Relaxed crystal structures

MnFe2F8 (Cmmm), relaxed in r2SCAN+U:
{"group": "Cmmm", "cell": {"a": 20.248, "b": 7.546, "c": 3.877}, "sites": [["Mn", "4g", 0.2399, 0, 0], ["Fe", "8p", 0.0928, 0.2511, 0], ["F", "4g", 0.1172, 0, 0], ["F", "4g", 0.4268, 0, 0], ["F", "4i", 0, 0.1917, 0], ["F", "8p", 0.186, 0.2931, 0], ["F", "8q", 0.091, 0.2498, 0.5], ["F", "4h", 0.2261, 0, 0.5]]}

FeF3 (P21/m), relaxed in r2SCAN+U:
{"group": "P2_1/m", "cell": {"a": 10.132, "b": 7.519, "c": 7.404, "beta": 90.85}, "sites": [["Fe", "2a", 0, 0, 0], ["Fe", "4f", 0.316, 0.0001, 0.2539], ["Fe", "4f", 0.317, 0.0001, 0.7538], ["F", "4f", 0.1318, 0.0389, 0.189], ["F", "4f", 0.1372, 0.9583, 0.826], ["F", "4f", 0.3604, 0.0446, 0.005], ["F", "4f", 0.2731, 0.9581, 0.5031], ["F", "4f", 0.5006, 0.958, 0.3065], ["F", "2e", 0.0035, 0.25, 0.9427], ["F", "2e", 0.3378, 0.25, 0.3071], ["F", "2e", 0.2793, 0.25, 0.7215], ["F", "2e", 0.7072, 0.25, 0.7993], ["F", "2e", 0.6443, 0.25, 0.2148]]}

AgFe4F14 (P21/m), relaxed in r2SCAN+U:
{"group": "P2_1/m", "cell": {"a": 10.299, "b": 7.495, "c": 7.431, "beta": 91.17}, "sites": [["Ag", "2a", 0, 0, 0], ["Fe", "4f", 0.3193, 0.0004, 0.2544], ["Fe", "4f", 0.3199, -0.0002, 0.7534], ["F", "4f", 0.1396, 0.044, 0.1974], ["F", "4f", 0.1431, 0.9556, 0.8153], ["F", "4f", 0.3608, 0.0471, 0.0052], ["F", "4f", 0.2801, 0.9555, 0.5027], ["F", "4f", 0.501, 0.9533, 0.3037], ["F", "2e", 0.345, 0.25, 0.3104], ["F", "2e", 0.279, 0.25, 0.7205], ["F", "2e", 0.709, 0.25, 0.8017], ["F", "2e", 0.6395, 0.25, 0.2126]]}

FeF3 (P21/m), relaxed in r2SCAN+U:
{"group": "P2_1/m", "cell": {"a": 14.423, "b": 7.513, "c": 7.424, "beta": 106.07}, "sites": [["Fe", "2a", 0, 0, 0], ["Fe", "4f", 0.2311, 0.0001, 0.3709], ["Fe", "4f", 0.2313, 0.0002, 0.8712], ["Fe", "2b", 0.5, 0, 0], ["Fe", "2d", 0.5, 0, 0.5], ["F", "4f", 0.0965, 0.0394, 0.2375], ["F", "4f", 0.0999, 0.9582, 0.8765], ["F", "4f", 0.2631, 0.0439, 0.1384], ["F", "4f", 0.2004, 0.9589, 0.6046], ["F", "4f", 0.3663, 0.9577, 0.4893], ["F", "4f", 0.3647, 0.0429, 0.882], ["F", "4f", 0.4722, 0.954, 0.2351], ["F", "2e", 0.0023, 0.25, 0.9436], ["F", "2e", 0.2475, 0.25, 0.4321], ["F", "2e", 0.2032, 0.25, 0.825], ["F", "2e", 0.518, 0.25, 0.063], ["F", "2e", 0.4722, 0.25, 0.4496], ["F", "2e", 0.7864, 0.25, 0.6902], ["F", "2e", 0.7406, 0.25, 0.0835]]}

AgNiFe4F15 (P21/m), relaxed in r2SCAN+U:
{"group": "P2_1/m", "cell": {"a": 10.046, "b": 7.46, "c": 7.38, "beta": 91.08}, "sites": [["Ni", "2a", 0, 0, 0], ["Ag", "2c", 0, 0, 0.5], ["Fe", "4f", 0.3147, 0.0004, 0.2542], ["Fe", "4f", 0.3151, -0.0006, 0.7555], ["F", "4f", 0.1269, 0.0377, 0.2218], ["F", "4f", 0.1323, 0.9547, 0.7983], ["F", "4f", 0.3511, 0.0551, 0.0058], ["F", "4f", 0.2699, 0.946, 0.5033], ["F", "4f", 0.5012, 0.9563, 0.3055], ["F", "2e", 0.0084, 0.25, 0.9342], ["F", "2e", 0.3402, 0.25, 0.318], ["F", "2e", 0.2761, 0.25, 0.7061], ["F", "2e", 0.7062, 0.25, 0.8079], ["F", "2e", 0.6393, 0.25, 0.2043]]}

AgNiFe9F30 (P-1), relaxed in r2SCAN+U:
{"group": "P-1", "cell": {"a": 10.09, "b": 7.493, "c": 7.391, "alpha": 90.02, "beta": 90.96, "gamma": 89.87}, "sites": [["Ni", "1a", 0, 0, 0], ["Ag", "1b", 0, 0, 0.5], ["Fe", "1c", 0, 0.5, 0], ["Fe", "2i", 0.315, 0.0001, 0.2538], ["Fe", "2i", 0.3159, 0.0007, 0.7551], ["Fe", "2i", 0.316, 0.4994, 0.254], ["Fe", "2i", 0.3168, 0.5012, 0.7541], ["F", "2i", 0.1274, 0.0346, 0.2141], ["F", "2i", 0.1329, 0.9604, 0.8032], ["F", "2i", 0.3536, 0.0509, 0.0057], ["F", "2i", 0.2672, 0.9533, 0.5033], ["F", "2i", 0.5008, 0.9572, 0.307], ["F", "2i", 0.1323, 0.4589, 0.1939], ["F", "2i", 0.138, 0.5466, 0.8239], ["F", "2i", 0.3604, 0.451, 0.0051], ["F", "2i", 0.2725, 0.5481, 0.5031], ["F", "2i", 0.5008, 0.5426, 0.3077], ["F", "2i", 0.0057, 0.2547, 0.9398], ["F", "2i", 0.3388, 0.2493, 0.3132], ["F", "2i", 0.278, 0.2512, 0.7139], ["F", "2i", 0.7059, 0.25, 0.8034], ["F", "2i", 0.6412, 0.2486, 0.2106]]}
